Relaxed structures from a DFT study of interstitial Zn at the As core of the 30° Shockley partial in GaAs (F-43m)

They can include metastable forms and reference structures, such as a clean host or a free molecule. Learned potentials proposed many of the starting structures, and made any amorphous part.

The defect in the dipole's cell (As288Ga288Zn, charge -2), relaxed in r2SCAN:
577
Lattice="21.4436 -19.6645 0.9696 20.3312 19.6645 -0.8532 0 0 16.0337" pbc="T T T"
As 12.493 9.403 -0.363
Ga 28.728 10.241 -0.283
As 17.193 6.129 -0.189
As 24.153 6.126 -0.153
Ga 19.511 6.94 -0.154
Ga 26.459 6.945 -0.205
As 19.489 9.394 -0.165
As 26.431 9.394 -0.207
Ga 14.826 10.213 -0.236
Ga 21.805 10.21 -0.157
As 14.853 12.675 -0.206
Ga 24.217 3.674 -0.101
As 21.809 12.663 -0.12
Ga 17.184 13.486 -0.131
Ga 24.12 13.486 -0.148
As 24.149 15.935 -0.073
Ga 15.153 0.39 0.032
As 17.245 15.941 -0.044
Ga 19.576 16.776 -0.014
Ga 26.859 -2.857 0.234
Ga 12.961 -2.888 0.252
As 10.725 -3.846 0.432
As 31.641 -3.583 0.393
Ga 10.727 -6.254 0.466
Ga 31.622 -6.065 0.493
As 8.396 -6.993 0.605
Ga 6.118 -2.879 0.722
Ga 33.998 -2.806 0.861
As 6.168 -0.434 0.858
Ga 3.936 0.417 0.933
As 41.195 -0.425 1.111
Ga 38.917 0.412 1.167
As 4.236 2.871 1.212
As 34.158 -0.364 1.281
Ga 6.61 3.673 1.309
As 6.64 6.142 1.378
Ga 34.489 3.747 1.508
As 34.529 6.188 1.538
Ga 8.988 6.922 1.55
Ga 11.328 10.254 1.613
As 11.407 2.783 1.673
As 32.189 2.997 1.675
As 13.683 6.119 1.715
Ga 29.91 7.001 1.672
As 29.895 9.438 1.695
Ga 13.72 3.653 1.783
Ga 27.678 3.682 1.849
As 27.623 6.137 1.79
Ga 16.009 6.938 1.799
As 15.999 9.398 1.782
As 22.963 9.391 1.843
Ga 18.324 10.212 1.837
Ga 25.273 10.209 1.806
As 25.266 12.656 1.839
As 9.441 -0.593 1.888
As 18.433 2.856 1.899
As 25.381 2.858 1.908
Ga 20.742 3.671 1.913
As 20.68 6.124 1.858
Ga 22.992 6.939 1.851
As 18.34 12.669 1.875
Ga 20.662 13.489 1.894
As 23.22 -0.419 2.045
As 30.04 -0.406 1.952
Ga 11.695 0.337 2.012
Ga 18.579 0.405 2.046
Ga 25.518 0.405 2.007
As 20.711 15.944 1.979
Ga 23.032 16.78 1.957
As 16.292 -0.42 2.07
As 18.726 -16.789 2.212
Ga 21.042 -15.96 2.182
As 21.045 -3.686 2.185
Ga 16.404 -2.871 2.197
Ga 23.355 -2.87 2.188
As 21.109 -13.503 2.255
Ga 16.501 -12.669 2.312
Ga 23.432 -12.687 2.269
As 16.506 -10.22 2.332
As 23.452 -10.228 2.292
Ga 18.815 -9.406 2.29
Ga 25.777 -9.414 2.339
As 18.792 -6.954 2.269
As 25.768 -6.956 2.307
Ga 14.16 -6.152 2.332
Ga 21.103 -6.139 2.254
As 14.112 -3.702 2.265
As 28.051 -3.677 2.282
Ga 30.371 -2.819 2.319
Ga 28.093 -6.134 2.377
Ga 9.553 -3.003 2.411
Ga 32.166 0.657 2.376
As 30.451 -10.26 2.481
Ga 11.885 -9.447 2.452
As 11.874 -7.015 2.465
As 32.792 -6.932 2.533
Ga 7.237 -6.181 2.628
As 7.238 -3.744 2.696
Ga 35.134 -6.149 2.756
As 35.187 -3.691 2.844
Zn 7.267 0.505 2.79
Ga 37.544 -2.891 2.94
As 2.831 -0.419 2.955
Ga 0.55 0.416 3.032
As 37.78 -0.437 3.154
Ga 35.501 0.365 3.249
As 7.788 2.841 3.324
As 35.616 2.853 3.462
Ga 10.152 3.589 3.595
As 10.169 6.078 3.591
Ga 33.381 6.997 3.561
As 12.496 9.41 3.645
Ga 31.084 3.852 3.69
As 31.052 6.266 3.68
Ga 12.492 6.933 3.692
Ga 28.737 10.229 3.722
As 14.93 2.85 3.83
As 28.841 2.865 3.841
As 17.191 6.126 3.82
Ga 26.464 6.952 3.8
As 19.49 9.394 3.843
As 26.433 9.4 3.8
Ga 14.827 10.222 3.773
As 14.848 12.685 3.805
As 21.915 2.854 3.929
Ga 17.248 3.67 3.883
Ga 24.216 3.672 3.906
As 24.159 6.126 3.853
Ga 19.51 6.939 3.854
Ga 21.808 10.212 3.852
As 21.816 12.667 3.888
Ga 17.181 13.49 3.882
Ga 24.131 13.488 3.862
As 24.166 15.942 3.939
Ga 15.104 0.401 4.048
Ga 22.053 0.402 4.037
Ga 28.912 0.384 3.977
As 17.236 15.945 3.976
Ga 19.568 16.777 3.999
As 12.813 -0.444 4.096
As 19.759 -0.416 4.054
As 26.629 -0.42 4.053
As 22.187 -16.785 4.178
Ga 17.578 -15.965 4.234
Ga 24.526 -15.964 4.188
As 17.574 -3.688 4.204
As 24.532 -3.691 4.217
Ga 19.874 -2.868 4.176
As 17.642 -13.506 4.299
As 24.591 -13.504 4.274
Ga 19.954 -12.686 4.267
Ga 26.927 -12.694 4.345
As 19.969 -10.229 4.291
Ga 15.35 -9.406 4.346
Ga 22.286 -9.413 4.292
As 15.327 -6.959 4.329
As 22.269 -6.957 4.268
Ga 17.63 -6.139 4.272
Ga 24.588 -6.144 4.295
Ga 12.951 -2.897 4.271
Ga 26.848 -2.864 4.25
Ga 9.152 -0.582 4.314
As 13.049 -10.234 4.437
As 26.953 -10.227 4.357
As 29.298 -6.935 4.407
As 31.656 -3.583 4.398
Ga 29.288 -9.412 4.459
Ga 10.7 -6.202 4.47
Ga 31.628 -6.067 4.499
As 10.674 -3.758 4.462
As 8.389 -6.995 4.61
Ga 6.145 -2.887 4.76
Ga 34.036 -2.845 4.854
As 6.32 -0.425 4.925
Ga 32.25 0.652 4.859
Ga 4.021 0.421 4.957
As 41.156 -0.423 5.135
Ga 38.869 0.413 5.205
As 4.251 2.877 5.218
As 34.37 -0.432 5.277
Ga 6.615 3.684 5.296
As 6.644 6.147 5.395
Ga 34.51 3.752 5.484
As 34.538 6.191 5.541
As 32.226 2.977 5.638
Ga 8.991 6.923 5.561
Ga 11.328 10.255 5.623
As 11.406 2.806 5.694
As 13.684 6.124 5.727
Ga 29.905 7.012 5.712
As 29.893 9.446 5.718
Ga 13.731 3.66 5.802
Ga 27.67 3.688 5.827
As 27.619 6.143 5.799
Ga 16.012 6.94 5.809
As 16 9.399 5.788
Ga 18.326 10.211 5.845
Ga 25.274 10.207 5.817
As 30.239 -0.349 5.947
As 18.436 2.857 5.908
As 25.375 2.858 5.916
Ga 20.744 3.671 5.922
As 20.682 6.124 5.866
Ga 22.993 6.939 5.857
As 22.964 9.391 5.852
As 18.344 12.666 5.88
As 25.265 12.654 5.854
Ga 20.665 13.489 5.902
Ga 18.585 0.405 6.038
Ga 25.483 0.405 6.042
As 20.717 15.943 5.983
Ga 23.037 16.781 5.966
As 16.296 -0.419 6.059
As 23.196 -0.422 6.066
Ga 11.749 0.4 6.149
As 18.717 -16.788 6.224
Ga 21.038 -15.961 6.193
As 21.041 -3.687 6.195
Ga 16.407 -2.871 6.199
Ga 23.35 -2.872 6.199
As 21.107 -13.503 6.264
Ga 16.507 -12.666 6.316
Ga 23.431 -12.684 6.277
As 16.507 -10.218 6.341
As 23.454 -10.225 6.3
Ga 18.815 -9.405 6.299
Ga 25.781 -9.409 6.348
As 18.791 -6.954 6.279
As 25.777 -6.949 6.315
Ga 14.162 -6.155 6.337
Ga 21.101 -6.139 6.264
As 14.118 -3.706 6.272
As 28.074 -3.658 6.286
Ga 30.399 -2.783 6.317
Ga 28.105 -6.121 6.382
As 30.452 -10.26 6.491
Ga 11.882 -9.438 6.451
As 11.869 -7.002 6.453
As 32.789 -6.932 6.544
Ga 7.24 -6.198 6.645
Ga 9.561 -3.052 6.562
As 7.239 -3.763 6.732
As 9.553 -0.596 6.672
Ga 35.129 -6.148 6.776
As 35.172 -3.688 6.878
As 2.851 -0.419 6.946
Ga 37.524 -2.878 6.959
Ga 0.571 0.418 7.014
Ga 7.338 0.41 7.054
As 37.698 -0.418 7.201
Ga 35.406 0.445 7.333
As 7.772 2.84 7.329
As 35.598 2.902 7.481
Ga 10.167 3.573 7.644
As 10.158 6.067 7.602
Ga 33.377 6.988 7.565
Ga 31.084 3.731 7.675
As 31.071 6.182 7.678
Ga 12.486 6.927 7.705
As 12.493 9.405 7.654
Ga 28.732 10.241 7.735
As 14.943 2.851 7.844
As 28.812 2.887 7.838
As 17.195 6.131 7.829
Ga 26.46 6.946 7.812
As 26.433 9.397 7.81
Ga 14.827 10.213 7.781
As 14.853 12.675 7.81
Ga 28.996 0.443 7.91
As 21.915 2.854 7.939
Ga 17.253 3.677 7.893
Ga 24.218 3.675 7.916
As 24.154 6.127 7.864
Ga 19.514 6.942 7.863
As 19.491 9.397 7.853
Ga 21.808 10.213 7.861
As 21.814 12.667 7.899
Ga 17.185 13.487 7.886
Ga 24.127 13.491 7.875
As 26.698 -0.408 8.029
As 17.246 15.942 7.973
As 24.162 15.943 7.951
Ga 19.577 16.776 8.003
As 19.74 -0.417 8.066
Ga 15.166 0.402 8.064
Ga 22.033 0.401 8.053
As 22.193 -16.785 8.182
Ga 17.579 -15.959 8.248
Ga 24.53 -15.962 8.198
As 17.567 -3.688 8.214
As 24.541 -3.684 8.222
Ga 19.867 -2.868 8.185
As 12.906 -0.436 8.151
As 17.641 -13.501 8.309
As 24.591 -13.502 8.279
Ga 19.954 -12.684 8.276
As 19.972 -10.227 8.299
Ga 22.289 -9.41 8.3
As 15.32 -6.963 8.339
As 22.274 -6.954 8.275
Ga 17.623 -6.14 8.28
Ga 24.593 -6.139 8.301
Ga 12.964 -2.896 8.279
Ga 26.859 -2.857 8.25
Ga 26.927 -12.692 8.357
As 13.038 -10.233 8.443
As 26.952 -10.226 8.367
Ga 15.343 -9.411 8.354
As 29.294 -6.934 8.416
As 31.641 -3.583 8.409
Ga 29.286 -9.409 8.467
Ga 10.728 -6.233 8.487
Ga 31.622 -6.066 8.509
As 10.723 -3.818 8.528
As 8.402 -6.992 8.625
Ga 6.139 -2.878 8.778
Ga 33.997 -2.806 8.877
As 6.214 -0.425 9.032
Ga 3.96 0.417 8.993
As 41.196 -0.425 9.123
Ga 38.917 0.413 9.179
As 4.229 2.874 9.234
As 34.155 -0.364 9.294
Ga 6.598 3.664 9.329
As 6.642 6.134 9.402
Ga 34.489 3.748 9.524
As 34.529 6.188 9.554
Ga 8.986 6.926 9.569
Ga 11.327 10.254 9.631
As 11.415 2.786 9.707
As 32.188 2.998 9.692
As 13.685 6.122 9.735
Ga 29.911 7.002 9.689
As 29.896 9.438 9.712
Ga 13.725 3.656 9.81
As 27.623 6.138 9.807
Ga 16.011 6.94 9.818
As 16 9.4 9.799
Ga 25.274 10.21 9.824
As 9.453 -0.592 9.9
As 18.436 2.857 9.918
As 25.382 2.858 9.924
Ga 20.744 3.673 9.931
Ga 27.678 3.683 9.866
As 20.682 6.125 9.875
Ga 22.993 6.941 9.868
As 22.965 9.392 9.861
Ga 18.325 10.213 9.854
As 18.34 12.669 9.892
As 25.27 12.657 9.86
Ga 20.661 13.49 9.912
As 30.039 -0.406 9.969
Ga 25.518 0.405 10.022
As 20.709 15.944 9.996
Ga 23.029 16.781 9.979
As 16.302 -0.418 10.094
As 23.22 -0.418 10.06
Ga 11.632 0.341 10.109
Ga 18.586 0.406 10.063
As 18.727 -16.788 10.228
Ga 21.043 -15.96 10.199
As 21.045 -3.686 10.2
Ga 16.406 -2.871 10.216
Ga 23.355 -2.869 10.204
As 21.108 -13.503 10.271
Ga 16.501 -12.669 10.328
Ga 23.431 -12.686 10.285
As 16.506 -10.22 10.348
As 23.452 -10.228 10.308
Ga 18.814 -9.405 10.305
As 18.792 -6.954 10.284
As 25.768 -6.955 10.324
Ga 21.102 -6.138 10.27
As 14.118 -3.703 10.291
As 28.051 -3.677 10.299
Ga 30.371 -2.819 10.335
Ga 25.777 -9.412 10.357
Ga 14.161 -6.151 10.35
Ga 28.093 -6.134 10.394
Ga 32.165 0.657 10.392
As 30.449 -10.258 10.497
Ga 11.883 -9.437 10.469
As 11.871 -7.003 10.486
As 32.791 -6.933 10.55
Ga 9.545 -2.898 10.513
Ga 7.244 -6.187 10.651
As 7.262 -3.757 10.728
Ga 35.133 -6.149 10.772
As 35.186 -3.692 10.86
Ga 37.542 -2.891 10.956
As 2.812 -0.418 10.983
Ga 0.537 0.418 11.048
Ga 7.569 0.377 11.02
As 37.775 -0.437 11.165
Ga 35.497 0.365 11.262
As 7.788 2.834 11.341
As 35.614 2.854 11.477
Ga 10.162 3.596 11.626
As 10.162 6.083 11.606
Ga 33.381 6.997 11.576
Ga 31.083 3.852 11.707
As 31.052 6.266 11.698
Ga 12.49 6.931 11.711
As 12.494 9.409 11.663
Ga 28.741 10.229 11.74
As 17.192 6.127 11.837
Ga 26.465 6.953 11.818
As 26.435 9.401 11.817
Ga 14.825 10.221 11.79
As 14.846 12.684 11.821
As 14.935 2.849 11.85
As 21.916 2.855 11.946
As 28.841 2.865 11.857
Ga 17.249 3.671 11.902
Ga 24.217 3.673 11.923
As 24.16 6.126 11.87
Ga 19.51 6.94 11.872
As 19.49 9.394 11.86
Ga 21.807 10.213 11.869
As 21.816 12.667 11.905
Ga 17.178 13.489 11.899
Ga 24.131 13.492 11.88
Ga 28.911 0.384 11.994
As 17.231 15.944 11.992
As 24.168 15.944 11.956
Ga 19.561 16.776 12.015
As 12.831 -0.446 12.115
As 19.765 -0.416 12.071
As 26.628 -0.42 12.07
Ga 15.106 0.399 12.072
Ga 22.057 0.403 12.053
As 22.183 -16.784 12.196
Ga 17.577 -15.964 12.25
Ga 24.521 -15.96 12.212
As 17.578 -3.689 12.221
As 24.531 -3.69 12.233
Ga 19.876 -2.868 12.193
As 17.641 -13.506 12.315
As 24.588 -13.501 12.291
Ga 19.953 -12.685 12.283
As 19.969 -10.228 12.307
Ga 22.285 -9.412 12.308
As 15.328 -6.961 12.346
As 22.268 -6.957 12.285
Ga 17.63 -6.14 12.289
Ga 24.587 -6.143 12.311
Ga 12.942 -2.891 12.292
Ga 26.848 -2.864 12.267
Ga 26.925 -12.693 12.364
As 26.952 -10.226 12.374
Ga 15.35 -9.407 12.362
As 29.298 -6.934 12.424
As 31.656 -3.582 12.415
As 13.049 -10.234 12.451
Ga 29.287 -9.41 12.477
Ga 10.7 -6.172 12.493
Ga 31.627 -6.066 12.516
As 10.669 -3.736 12.498
As 8.398 -6.998 12.629
Ga 6.153 -2.894 12.764
Ga 34.036 -2.845 12.871
As 6.285 -0.437 12.927
Ga 32.25 0.652 12.876
Ga 4.016 0.419 12.976
As 41.137 -0.423 13.145
Ga 38.855 0.414 13.219
As 4.241 2.876 13.237
As 34.37 -0.431 13.293
Ga 6.604 3.673 13.329
As 6.644 6.14 13.406
Ga 34.51 3.752 13.5
As 34.538 6.191 13.557
Ga 8.989 6.924 13.579
Ga 11.326 10.254 13.64
As 11.398 2.801 13.694
As 32.226 2.976 13.655
As 13.682 6.118 13.743
Ga 29.905 7.011 13.73
As 29.894 9.445 13.737
Ga 13.719 3.651 13.816
Ga 27.67 3.688 13.844
As 27.619 6.142 13.816
Ga 16.007 6.938 13.825
As 15.998 9.397 13.804
Ga 25.273 10.208 13.833
As 18.437 2.856 13.926
As 25.375 2.858 13.933
Ga 20.745 3.671 13.939
As 20.682 6.124 13.882
Ga 22.993 6.939 13.874
As 22.963 9.39 13.868
Ga 18.324 10.209 13.861
As 18.341 12.664 13.896
As 25.268 12.654 13.869
Ga 20.661 13.487 13.917
As 30.239 -0.349 13.963
As 20.71 15.941 13.997
Ga 23.027 16.781 13.977
As 16.311 -0.42 14.074
As 23.196 -0.421 14.084
Ga 11.588 0.36 14.058
Ga 18.593 0.405 14.055
Ga 25.483 0.404 14.059
As 18.713 -16.787 14.24
Ga 21.034 -15.958 14.211
As 21.042 -3.687 14.213
Ga 16.408 -2.871 14.215
Ga 23.35 -2.872 14.216
As 21.104 -13.501 14.281
Ga 16.507 -12.666 14.334
Ga 23.428 -12.682 14.295
As 23.453 -10.223 14.316
Ga 18.815 -9.405 14.316
As 18.791 -6.954 14.296
As 25.776 -6.947 14.331
Ga 21.101 -6.139 14.281
As 14.122 -3.709 14.286
As 28.074 -3.658 14.303
Ga 30.399 -2.782 14.334
As 16.507 -10.218 14.358
Ga 25.78 -9.407 14.364
Ga 14.162 -6.155 14.354
Ga 28.104 -6.12 14.4
As 30.45 -10.259 14.508
Ga 11.883 -9.44 14.465
As 11.871 -7.008 14.464
Ga 9.54 -2.94 14.539
As 32.788 -6.932 14.561
Ga 7.242 -6.19 14.654
As 7.25 -3.761 14.736
Ga 35.128 -6.148 14.793
As 35.172 -3.688 14.895
As 2.809 -0.418 14.943
Ga 37.523 -2.878 14.976
As 9.613 -0.593 15.019
Ga 0.544 0.42 15.023
Ga 7.422 0.372 14.953
As 37.696 -0.418 15.221
As 7.761 2.819 15.34
Ga 35.405 0.445 15.352
As 35.597 2.902 15.498
Ga 10.147 3.566 15.631
As 10.157 6.063 15.617
Ga 33.378 6.985 15.582
Ga 31.084 3.731 15.692
As 31.072 6.181 15.695
Ga 12.483 6.925 15.718
Ga 28.996 0.442 15.928
As 14.938 2.843 15.855
As 28.812 2.886 15.856
Ga 17.247 3.673 15.907
As 26.698 -0.408 16.047
As 21.915 2.853 15.957
As 12.892 -0.44 16.067
As 19.741 -0.417 16.086
Ga 22.033 0.401 16.072
As 22.188 -16.784 16.199
Ga 24.527 -15.961 16.217
As 17.567 -3.688 16.231
As 24.541 -3.684 16.239
Ga 19.867 -2.869 16.204
Ga 17.578 -15.959 16.266
As 17.64 -13.501 16.327
As 24.589 -13.501 16.296
Ga 19.954 -12.683 16.294
As 19.971 -10.227 16.317
Ga 22.288 -9.41 16.317
As 22.273 -6.954 16.293
Ga 17.624 -6.14 16.298
Ga 24.593 -6.139 16.318
Ga 26.925 -12.691 16.368
As 26.951 -10.225 16.381
Ga 15.344 -9.412 16.372
As 15.32 -6.964 16.356
As 29.294 -6.934 16.434
As 13.039 -10.237 16.458
Ga 29.286 -9.41 16.484
